Relaxed structures: P63/mcm Nb5N6(10-10) on Fm-3m Cu(100)

1 cell of Nb5N6(10-10) on 8 of Cu(100), with [1-210] along [011]; the film is strained by −2.8% and −2.9% in the plane and +2.2% along its normal. The learned potential PET-MAD placed the film on the substrate, for up to three pairs of terminations. DFT then relaxed up to 6 Å on each side of the interface, with the rest of the substrate held and the rest of the film rigid, and the same atoms of each slab alone.

The interface (56 Cu, 36 N and 30 Nb atoms), relaxed in r2SCAN+rVV10:
122
Lattice="5.0479 0 0 0 10.0957 0 0 0 38.4" pbc="T T F"
Cu 0 2.523 6.811
Cu 2.524 2.523 6.811
Cu 0 5.047 6.811
Cu 2.524 5.047 6.811
Cu 0 7.571 6.811
Cu 2.524 7.571 6.811
Cu 0 10.095 6.811
Cu 2.524 10.095 6.811
Cu 1.261 1.261 8.529
Cu 3.785 1.261 8.529
Cu 1.261 3.784 8.529
Cu 3.785 3.784 8.529
Cu 1.261 6.308 8.529
Cu 3.785 6.308 8.529
Cu 1.261 8.832 8.529
Cu 3.785 8.832 8.529
Cu 0.001 0.001 10.307
Cu 2.525 0.001 10.307
Cu 0.001 2.525 10.307
Cu 2.525 2.525 10.307
Cu 0.001 5.049 10.307
Cu 2.525 5.049 10.307
Cu 0.001 7.573 10.307
Cu 2.525 7.573 10.307
Cu 1.262 1.262 12.06
Cu 3.786 1.262 12.06
Cu 1.262 3.786 12.06
Cu 3.786 3.786 12.06
Cu 1.262 6.31 12.06
Cu 3.786 6.31 12.06
Cu 1.262 8.834 12.06
Cu 3.786 8.834 12.06
Cu 2.557 0.012 13.82
Cu 2.497 2.539 13.835
Cu 5.015 2.512 13.82
Cu 2.497 5.034 13.835
Cu 5.015 5.06 13.82
Cu 0.027 7.587 13.835
Cu 2.557 7.56 13.82
Cu 0.027 10.081 13.835
Cu 1.262 1.262 15.584
Cu 3.786 1.262 15.616
Cu 1.107 3.786 15.606
Cu 3.701 3.786 15.631
Cu 1.262 6.31 15.584
Cu 3.786 6.31 15.616
Cu 1.417 8.834 15.606
Cu 3.87 8.834 15.631
Cu 2.332 2.531 17.313
Cu 2.332 5.042 17.314
Cu 0.192 7.579 17.314
Cu 0.192 10.089 17.313
Cu 2.719 0.016 17.48
Cu 4.852 2.509 17.48
Cu 4.852 5.064 17.48
Cu 2.719 7.557 17.48
N 2.921 0.058 19.513
Nb 1.262 1.263 19.454
N 4.65 2.467 19.514
Nb 3.054 3.787 19.536
N 4.65 5.105 19.513
Nb 1.262 6.311 19.455
N 2.921 7.516 19.514
Nb 4.517 8.835 19.536
N 0.423 0.04 21.011
Nb 3.785 1.262 21.003
N 2.101 2.486 21.012
N 2.101 5.088 21.011
Nb 3.786 6.31 21.003
N 0.423 7.534 21.011
Nb 0.451 3.787 21.084
Nb 2.073 8.834 21.084
N 2.95 0.043 22.576
N 4.619 2.482 22.577
Nb 2.892 3.787 22.584
N 4.621 5.091 22.575
N 2.952 7.529 22.577
Nb 4.68 8.835 22.584
Nb 3.783 1.262 24.022
Nb 3.787 6.309 24.022
N 0.419 0.049 24.13
N 2.103 2.477 24.133
Nb 0.429 3.787 24.074
N 2.104 5.096 24.13
N 0.42 7.525 24.132
Nb 2.095 8.835 24.074
N 2.952 0.042 25.614
N 4.624 2.486 25.605
N 4.618 5.087 25.615
N 2.949 7.532 25.605
Nb 1.258 1.258 25.654
Nb 2.944 3.787 25.678
Nb 1.263 6.307 25.653
Nb 4.628 8.835 25.678
N 0.428 0.046 27.171
N 2.088 2.478 27.169
Nb 0.376 3.788 27.156
N 2.093 5.095 27.171
N 0.437 7.527 27.17
Nb 2.148 8.835 27.155
N 2.924 0.031 28.732
Nb 1.261 1.261 28.652
N 4.65 2.492 28.733
Nb 2.965 3.785 28.653
N 4.647 5.08 28.733
Nb 1.266 6.305 28.654
N 2.922 7.541 28.733
Nb 4.606 8.834 28.652
N 0.41 0.025 30.234
N 2.113 2.501 30.236
Nb 0.428 3.786 30.247
N 2.112 5.072 30.238
N 0.409 7.548 30.231
Nb 2.095 8.835 30.247
Nb 3.784 1.266 30.378
Nb 3.786 6.309 30.378
N 3.026 0.022 31.674
N 4.544 2.502 31.676
Nb 3.081 3.788 31.657
N 4.545 5.071 31.676
N 3.03 7.55 31.673
Nb 4.49 8.836 31.652

The strained slab of P63/mcm Nb5N6(10-10) alone (36 N and 30 Nb atoms), relaxed in r2SCAN+rVV10:
66
Lattice="5.0479 0 0 0 10.0957 0 0 0 25.6" pbc="T T F"
N 2.904 0.078 6.67
N 4.667 2.45 6.673
N 4.668 5.126 6.67
N 2.904 7.498 6.673
Nb 1.262 1.265 6.781
Nb 3.119 3.788 6.844
Nb 1.261 6.312 6.782
Nb 4.451 8.836 6.846
Nb 3.786 1.264 8.213
Nb 3.786 6.311 8.213
N 0.448 0.058 8.276
N 2.075 2.47 8.277
Nb 0.452 3.788 8.278
N 2.075 5.105 8.276
N 0.449 7.518 8.276
Nb 2.072 8.836 8.278
N 2.963 0.046 9.795
N 4.606 2.481 9.797
Nb 2.884 3.788 9.829
N 4.608 5.094 9.795
N 2.965 7.529 9.796
Nb 4.687 8.836 9.829
Nb 3.783 1.263 11.265
Nb 0.422 3.788 11.299
Nb 3.787 6.31 11.265
Nb 2.101 8.836 11.299
N 0.422 0.048 11.36
N 2.101 2.479 11.363
N 2.101 5.096 11.36
N 0.423 7.527 11.362
N 2.951 0.043 12.842
N 4.624 2.487 12.834
N 4.618 5.088 12.843
N 2.949 7.533 12.833
Nb 1.258 1.259 12.883
Nb 2.944 3.788 12.907
Nb 1.263 6.308 12.881
Nb 4.628 8.836 12.907
N 0.428 0.048 14.399
N 2.088 2.479 14.397
Nb 0.376 3.789 14.385
N 2.093 5.096 14.399
N 0.437 7.528 14.399
Nb 2.148 8.836 14.383
Nb 1.261 1.262 15.881
Nb 2.965 3.786 15.882
Nb 1.265 6.306 15.883
Nb 4.606 8.835 15.881
N 2.924 0.032 15.96
N 4.65 2.493 15.961
N 4.647 5.081 15.961
N 2.922 7.542 15.961
N 0.41 0.026 17.462
N 2.113 2.502 17.464
Nb 0.428 3.787 17.475
N 2.112 5.073 17.467
N 0.409 7.549 17.46
Nb 2.095 8.836 17.475
Nb 3.783 1.267 17.607
Nb 3.786 6.31 17.606
N 3.026 0.023 18.902
N 4.544 2.503 18.904
Nb 3.081 3.789 18.886
N 4.545 5.072 18.905
N 3.03 7.551 18.901
Nb 4.49 8.837 18.881

The interface (56 Cu, 36 N and 30 Nb atoms), relaxed in r2SCAN+rVV10:
122
Lattice="5.0479 0 0 0 10.0957 0 0 0 40.32" pbc="T T F"
Cu 0 2.523 7.405
Cu 2.524 2.523 7.405
Cu 0 5.047 7.405
Cu 2.524 5.047 7.405
Cu 0 7.571 7.405
Cu 2.524 7.571 7.405
Cu 0 10.095 7.405
Cu 2.524 10.095 7.405
Cu 1.261 1.261 9.123
Cu 3.785 1.261 9.123
Cu 1.261 3.784 9.123
Cu 3.785 3.784 9.123
Cu 1.261 6.308 9.123
Cu 3.785 6.308 9.123
Cu 1.261 8.832 9.123
Cu 3.785 8.832 9.123
Cu 0.001 0.001 10.901
Cu 2.525 0.001 10.901
Cu 0.001 2.525 10.901
Cu 2.525 2.525 10.901
Cu 0.001 5.049 10.901
Cu 2.525 5.049 10.901
Cu 0.001 7.573 10.901
Cu 2.525 7.573 10.901
Cu 1.262 1.262 12.655
Cu 3.786 1.262 12.655
Cu 1.262 3.786 12.655
Cu 3.786 3.786 12.655
Cu 1.262 6.31 12.655
Cu 3.786 6.31 12.655
Cu 1.262 8.834 12.655
Cu 3.786 8.834 12.655
Cu 0.006 2.574 14.342
Cu 0.006 4.998 14.342
Cu 2.515 2.563 14.379
Cu 2.515 5.009 14.38
Cu 0.007 0.001 14.484
Cu 2.526 0.008 14.502
Cu 0.007 7.571 14.484
Cu 2.526 7.564 14.502
Cu 1.219 1.492 16.13
Cu 3.854 1.566 16.121
Cu 3.853 6.007 16.122
Cu 1.219 6.08 16.13
Cu 3.789 8.834 16.26
Cu 1.286 8.835 16.398
Cu 0.159 3.786 16.597
Cu 2.716 3.786 16.602
Cu 2.557 0.524 17.706
Cu 2.557 7.049 17.706
Cu 5.044 0.194 17.975
Cu 5.044 7.38 17.975
Cu 1.486 2.567 18.429
Cu 1.486 5.006 18.428
Cu 4.062 2.572 18.532
Cu 4.062 5.001 18.532
N 3.506 0.047 19.316
N 3.506 7.528 19.316
Nb 1.849 8.835 19.386
Nb 2.674 1.299 20.658
N 4.29 2.485 20.75
Nb 0.848 3.787 20.734
N 4.29 5.089 20.749
Nb 2.673 6.275 20.657
Nb 4.361 8.835 20.744
N 0.974 0.053 20.829
N 0.974 7.521 20.828
N 3.488 0.056 22.257
Nb 0.132 1.284 22.274
N 1.788 2.501 22.261
Nb 3.438 3.787 22.322
N 1.788 5.073 22.26
Nb 0.133 6.291 22.272
N 3.487 7.518 22.257
Nb 1.816 8.835 22.366
N 0.934 0.055 23.832
N 4.337 2.478 23.824
Nb 1.004 3.787 23.825
N 4.335 5.096 23.821
N 0.933 7.519 23.834
Nb 4.268 8.835 23.832
Nb 0.109 1.258 25.334
Nb 3.475 3.789 25.309
Nb 0.109 6.31 25.33
Nb 1.791 8.837 25.308
N 3.465 0.042 25.372
N 1.795 2.488 25.383
N 1.799 5.089 25.371
N 3.473 7.533 25.383
N 0.942 0.041 26.864
Nb 2.634 1.26 26.903
N 4.32 2.486 26.854
Nb 0.951 3.789 26.928
N 4.323 5.092 26.863
Nb 2.63 6.307 26.904
N 0.947 7.536 26.855
Nb 4.315 8.837 26.928
N 3.455 0.057 28.419
N 1.814 2.499 28.409
Nb 3.532 3.789 28.408
N 1.808 5.079 28.41
N 3.45 7.519 28.416
Nb 1.747 8.838 28.38
Nb 2.593 1.252 29.936
Nb 0.965 3.789 29.923
Nb 2.59 6.323 29.936
Nb 4.34 8.836 29.908
N 4.318 2.474 30.021
N 4.319 5.098 30.019
N 0.975 7.581 29.986
N 0.97 10.094 29.981
N 3.458 0.057 31.447
N 3.459 7.516 31.445
Nb 1.92 8.84 31.41
Nb 5.026 1.269 31.486
N 1.788 2.478 31.502
Nb 3.481 3.788 31.542
N 1.789 5.097 31.51
Nb 5.025 6.299 31.487
Nb 0.82 3.785 32.922
N 4.488 2.433 32.974
N 4.488 5.139 32.98

The strained slab of P63/mcm Nb5N6(10-10) alone (36 N and 30 Nb atoms), relaxed in r2SCAN+rVV10:
66
Lattice="5.0479 0 0 0 10.0957 0 0 0 26.88" pbc="T T F"
N 3.284 0.085 6.567
N 3.284 7.495 6.567
Nb 1.85 8.838 6.653
Nb 2.767 1.299 8.003
Nb 2.767 6.28 8.003
Nb 4.285 8.837 7.994
N 0.947 0.062 8.088
N 4.316 2.493 8.108
N 4.315 5.084 8.104
N 0.947 7.517 8.088
Nb 0.858 3.79 8.188
N 3.467 0.046 9.557
Nb 0.157 1.276 9.584
N 1.799 2.499 9.636
N 1.8 5.079 9.636
Nb 0.157 6.301 9.581
N 3.467 7.532 9.557
Nb 1.785 8.837 9.637
Nb 3.447 3.789 9.673
N 0.922 0.043 11.144
N 4.34 5.106 11.148
N 0.921 7.535 11.145
Nb 4.244 8.837 11.137
N 4.341 2.471 11.15
Nb 1.001 3.789 11.17
Nb 3.47 3.791 12.632
Nb 1.786 8.838 12.631
N 3.459 0.044 12.695
Nb 0.104 1.26 12.657
N 1.79 2.49 12.706
N 1.793 5.09 12.694
Nb 0.104 6.311 12.652
N 3.467 7.535 12.706
N 0.936 0.043 14.187
Nb 2.628 1.262 14.225
N 4.315 2.488 14.177
N 4.317 5.093 14.186
Nb 2.624 6.309 14.227
N 0.942 7.538 14.178
Nb 0.946 3.791 14.251
Nb 4.31 8.839 14.251
N 3.45 0.059 15.742
N 1.809 2.501 15.732
Nb 3.527 3.791 15.731
N 1.802 5.081 15.733
N 3.445 7.52 15.739
Nb 1.742 8.839 15.703
Nb 0.96 3.791 17.246
Nb 4.335 8.837 17.231
N 0.964 0 17.304
Nb 2.587 1.253 17.259
N 4.313 2.476 17.344
N 4.314 5.1 17.342
Nb 2.585 6.324 17.259
N 0.97 7.582 17.309
Nb 1.915 8.842 18.733
N 3.452 0.059 18.77
Nb 5.021 1.271 18.809
N 1.783 2.48 18.825
N 1.783 5.098 18.833
Nb 5.019 6.301 18.81
N 3.454 7.517 18.767
Nb 3.475 3.789 18.865
Nb 0.814 3.787 20.245
N 4.482 2.434 20.297
N 4.482 5.141 20.303

The interface (56 Cu, 36 N and 30 Nb atoms), relaxed in r2SCAN+rVV10:
122
Lattice="5.0479 0 0 0 10.0957 0 0 0 38.4" pbc="T T F"
Cu 0 2.523 6.811
Cu 2.524 2.523 6.811
Cu 0 5.047 6.811
Cu 2.524 5.047 6.811
Cu 0 7.571 6.811
Cu 2.524 7.571 6.811
Cu 0 10.095 6.811
Cu 2.524 10.095 6.811
Cu 1.261 1.261 8.528
Cu 3.785 1.261 8.528
Cu 1.261 3.784 8.528
Cu 3.785 3.784 8.528
Cu 1.261 6.308 8.528
Cu 3.785 6.308 8.528
Cu 1.261 8.832 8.528
Cu 3.785 8.832 8.528
Cu 0.001 0.001 10.306
Cu 2.525 0.001 10.306
Cu 0.001 2.525 10.306
Cu 2.525 2.525 10.306
Cu 0.001 5.049 10.306
Cu 2.525 5.049 10.306
Cu 0.001 7.573 10.306
Cu 2.525 7.573 10.306
Cu 1.262 1.262 12.06
Cu 3.786 1.262 12.06
Cu 1.262 3.786 12.06
Cu 3.786 3.786 12.06
Cu 1.262 6.31 12.06
Cu 3.786 6.31 12.06
Cu 1.262 8.834 12.06
Cu 3.786 8.834 12.06
Cu 5.045 0.016 13.831
Cu 2.529 2.534 13.816
Cu 5.045 2.509 13.831
Cu 5.027 5.037 13.814
Cu 2.509 5.063 13.833
Cu 2.509 7.558 13.833
Cu 5.027 7.583 13.814
Cu 2.529 10.086 13.816
Cu 1.341 1.262 15.588
Cu 3.747 1.262 15.634
Cu 1.242 3.784 15.584
Cu 3.772 3.786 15.603
Cu 1.142 6.311 15.589
Cu 3.793 6.31 15.627
Cu 1.242 8.838 15.584
Cu 3.772 8.835 15.603
Cu 0.061 0.026 17.221
Cu 0.061 2.5 17.221
Cu 2.415 5.072 17.203
Cu 2.417 7.549 17.202
Cu 2.527 2.598 17.533
Cu 2.527 10.024 17.534
Cu 4.985 4.98 17.559
Cu 4.987 7.641 17.56
Nb 4.471 1.264 19.423
N 2.874 2.546 19.449
N 4.503 5.029 19.449
Nb 2.904 6.313 19.423
N 4.503 7.596 19.449
N 2.874 10.079 19.45
Nb 3.686 3.789 20.747
Nb 3.685 8.835 20.747
Nb 1.971 1.265 20.876
N 0.304 2.565 20.915
N 2.019 5.012 20.914
Nb 0.355 6.312 20.874
N 2.019 7.613 20.915
N 0.305 10.06 20.916
N 2.831 2.564 22.406
Nb 1.162 3.788 22.391
N 4.539 5.013 22.406
N 4.54 7.612 22.406
Nb 1.162 8.838 22.393
N 2.831 10.061 22.407
Nb 4.502 1.265 22.488
Nb 2.868 6.313 22.488
Nb 2.053 1.265 23.959
N 0.341 2.581 23.958
N 1.978 4.997 23.959
Nb 0.269 6.313 23.958
N 1.98 7.628 23.959
N 0.344 10.045 23.96
Nb 4.527 1.266 25.442
Nb 2.843 6.314 25.442
N 2.85 2.566 25.505
Nb 1.161 3.787 25.463
N 4.524 5.011 25.516
N 4.517 7.616 25.506
Nb 1.161 8.831 25.468
N 2.847 10.061 25.516
Nb 2.002 1.268 27.045
N 0.326 2.568 26.985
Nb 3.681 3.784 27.038
N 1.999 5.015 26.98
Nb 0.32 6.314 27.047
N 1.994 7.614 26.988
Nb 3.685 8.833 27.037
N 0.324 10.062 26.978
Nb 4.58 1.266 28.502
N 2.866 2.568 28.537
N 4.499 5.012 28.535
Nb 2.79 6.315 28.506
N 4.503 7.616 28.538
N 2.873 10.061 28.535
Nb 1.988 1.266 30.052
N 0.326 2.566 30.118
Nb 3.687 3.79 30.098
N 1.997 5.01 30.12
Nb 0.331 6.315 30.053
N 1.992 7.617 30.115
Nb 3.687 8.831 30.1
N 0.324 10.059 30.119
Nb 4.329 1.264 31.529
Nb 1.162 3.79 31.485
Nb 3.04 6.318 31.527
Nb 1.162 8.836 31.492
N 2.801 2.612 31.648
N 4.568 4.966 31.648
N 2.802 10.018 31.64
N 4.568 7.66 31.652

The strained slab of P63/mcm Nb5N6(10-10) alone (36 N and 30 Nb atoms), relaxed in r2SCAN+rVV10:
66
Lattice="5.0479 0 0 0 10.0957 0 0 0 25.6" pbc="T T F"
Nb 4.392 1.266 6.73
N 2.856 2.532 6.705
N 4.425 5.047 6.704
Nb 2.887 6.314 6.728
N 4.425 7.581 6.704
N 2.856 10.094 6.705
Nb 3.641 3.791 7.968
Nb 3.641 8.836 7.969
Nb 1.93 1.266 8.121
Nb 0.302 6.314 8.121
N 0.272 2.576 8.17
N 1.96 5.003 8.166
N 1.96 7.625 8.167
N 0.272 10.05 8.171
Nb 1.116 3.791 9.638
Nb 1.117 8.836 9.64
Nb 4.458 1.266 9.729
N 2.787 2.561 9.659
N 4.492 5.018 9.659
Nb 2.82 6.314 9.727
N 4.492 7.609 9.659
N 2.787 10.066 9.66
Nb 2.01 1.266 11.207
N 0.297 2.581 11.206
N 1.934 4.999 11.209
Nb 0.222 6.314 11.207
N 1.935 7.628 11.208
N 0.299 10.046 11.209
Nb 4.482 1.267 12.695
Nb 1.116 3.788 12.716
Nb 2.798 6.315 12.695
Nb 1.116 8.832 12.721
N 2.806 2.567 12.758
N 4.479 5.012 12.769
N 4.472 7.617 12.759
N 2.802 10.062 12.769
N 0.281 2.569 14.238
N 1.954 5.016 14.234
N 1.95 7.615 14.241
N 0.279 10.063 14.231
Nb 1.957 1.269 14.299
Nb 3.636 3.785 14.291
Nb 0.275 6.316 14.3
Nb 3.64 8.834 14.29
Nb 4.535 1.267 15.755
N 2.821 2.569 15.79
N 4.454 5.013 15.788
Nb 2.745 6.316 15.759
N 4.458 7.617 15.791
N 2.828 10.062 15.788
Nb 1.943 1.267 17.305
Nb 0.286 6.316 17.306
N 0.281 2.567 17.371
Nb 3.643 3.791 17.351
N 1.952 5.011 17.373
N 1.947 7.619 17.368
Nb 3.642 8.832 17.353
N 0.279 10.06 17.372
Nb 1.117 3.791 18.738
Nb 1.117 8.837 18.745
Nb 4.284 1.265 18.782
Nb 2.995 6.319 18.78
N 2.756 2.613 18.901
N 4.523 4.967 18.901
N 4.523 7.661 18.905
N 2.757 10.018 18.893
